Relaxed surfaces of Be2TePo (Pmc21)

Miller indices refer to the conventional cell with roughly a = 4.0 Å, b = 7.0 Å, c = 6.7 Å. A slab's termination, or an adsorbate's site, needn't be the most stable one. Unless it was free, the lattice is the bulk crystal's, which may come from another functional.

A (010) slab (8 Be, 4 Po and 4 Te atoms), relaxed in r2SCAN+rVV10:
16
Lattice="4.0417 0 0 0 6.6778 0 0 0 25.9676" pbc="T T F"
Po 2.021 4.127 6.982
Be 2.021 6.409 7.743
Te 0 0.893 8.31
Be 0 3.42 8.306
Te 0 4.216 10.626
Be 0 6.664 10.624
Be 2.021 3.427 11.748
Po 2.021 0.888 11.814
Be 2.021 0.088 14.219
Po 2.021 4.227 14.153
Te 0 0.877 15.342
Be 0 3.325 15.343
Be 0 0.081 17.662
Te 0 4.232 17.657
Be 2.021 3.07 18.225
Po 2.021 0.788 18.986

A (110) slab (12 Be, 6 Po and 6 Te atoms), relaxed in r2SCAN+rVV10:
24
Lattice="6.6778 0 0 0 8.0903 0 0 0 22.5256" pbc="T T F"
Po 0.798 0.002 6.953
Te 0.82 4.044 7.095
Be 3.043 4.086 7.729
Be 3.066 8.041 7.736
Be 0.078 6.046 8.245
Be 0.188 2.043 8.319
Po 4.263 2.029 8.314
Te 4.239 6.053 8.336
Te 0.896 2.032 10.68
Be 3.35 2.068 10.724
Be 3.427 6.021 10.688
Po 0.89 6.067 10.659
Be 0.088 0.05 11.838
Be 0.011 4.003 11.802
Te 4.235 4.039 11.846
Po 4.229 0.004 11.867
Te 0.901 0.019 14.189
Po 0.924 4.042 14.212
Be 3.527 4.028 14.206
Be 3.417 0.025 14.28
Be 6.381 1.985 14.797
Be 6.405 6.12 14.789
Te 4.159 2.028 15.43
Po 4.137 6.069 15.573

A (120) slab (16 Be, 8 Po and 8 Te atoms), relaxed in r2SCAN+rVV10:
32
Lattice="6.6778 0 0 0 10.6985 0 0 0 23.9831" pbc="T T F"
Te 0.858 7.663 7.071
Po 4.189 5.245 7.432
Be 3.101 7.409 7.727
Be 6.501 5.79 8.053
Po 0.819 0.845 8.229
Be 0.079 9.2 8.802
Te 4.253 9.153 8.886
Be 3.094 0.534 8.965
Te 0.89 4.56 9.806
Be 3.354 4.667 9.753
Be 0.118 2.242 10.204
Po 4.237 2.32 10.217
Po 0.9 8.411 11.085
Be 3.439 8.361 11.1
Be 0.011 6.079 11.517
Te 4.231 6.097 11.549
Te 0.892 1.548 12.435
Be 3.35 1.565 12.466
Po 4.239 9.932 12.898
Be 0.1 9.982 12.883
Po 0.898 5.325 13.767
Be 3.457 5.403 13.779
Be 0.015 2.978 14.231
Te 4.229 3.085 14.177
Be 6.433 7.11 15.018
Te 0.914 9.19 15.097
Be 3.417 9.143 15.181
Po 4.158 6.8 15.754
Be 3.162 1.855 15.93
Be 6.44 0.235 16.256
Po 0.851 2.4 16.551
Te 4.197 10.68 16.912

A (130) slab (24 Be, 12 Po and 12 Te atoms), relaxed in r2SCAN+rVV10:
48
Lattice="6.6778 0 0 0 14.0047 0 0 0 26.4241" pbc="T T F"
Po 4.175 12.759 6.99
Te 0.85 1.196 7.1
Be 3.095 0.822 7.693
Be 6.472 13.188 7.706
Po 0.811 4.794 8.957
Po 4.152 9.245 8.999
Be 0.071 2.384 9.085
Te 4.245 2.32 9.159
Te 0.91 11.647 9.169
Be 3.42 11.654 9.153
Be 3.086 4.35 9.626
Be 6.443 9.611 9.676
Be 3.428 1.11 11.174
Po 0.894 1.186 11.181
Be 0.108 5.787 11.16
Po 4.227 5.871 11.191
Te 0.882 8.149 11.196
Be 3.353 8.271 11.167
Be 0.01 12.833 11.16
Te 4.235 12.812 11.163
Po 4.242 2.344 13.225
Te 0.882 4.682 13.22
Te 4.221 9.323 13.204
Be 6.673 9.297 13.172
Be 3.445 11.642 13.156
Po 0.903 11.661 13.199
Be 0.106 2.363 13.268
Be 3.334 4.707 13.252
Te 4.221 5.856 15.228
Po 0.888 8.134 15.233
Po 4.233 12.819 15.243
Be 0.089 12.895 15.25
Te 0.896 1.192 15.261
Be 3.349 1.172 15.264
Be 0.014 5.734 15.257
Be 3.447 8.218 15.264
Be 3.105 4.393 16.748
Be 6.425 9.655 16.798
Be 0.082 2.351 17.271
Te 4.249 2.357 17.255
Be 3.41 11.62 17.339
Te 0.906 11.684 17.265
Po 0.813 4.76 17.425
Po 4.15 9.211 17.468
Be 3.133 0.817 18.718
Be 6.434 13.183 18.731
Te 4.189 12.809 19.325
Po 0.836 1.246 19.435

A (010) slab (12 Be, 6 Po and 6 Te atoms), relaxed in r2SCAN+rVV10 with the first 8 atoms held:
24
Lattice="4.0417 0 0 0 6.6778 0 0 0 32.976" pbc="T T F"
Be 2.021 0.04 14.208
Po 2.021 4.183 14.158
Te 0 0.842 15.336
Be 0 3.295 15.369
Te 0 4.181 17.64
Be 0 6.634 17.607
Po 2.021 0.844 18.818
Be 2.021 3.379 18.768
Po 2.021 4.107 6.981
Be 2.021 6.39 7.739
Te 0 0.87 8.312
Be 0 3.399 8.306
Te 0 4.19 10.627
Be 0 6.636 10.625
Po 2.021 0.861 11.814
Be 2.021 3.401 11.75
Be 2.021 0.062 21.226
Po 2.021 4.2 21.162
Te 0 0.851 22.349
Be 0 3.297 22.351
Be 0 0.06 24.67
Te 0 4.209 24.664
Be 2.021 3.051 25.237
Po 2.021 0.768 25.995
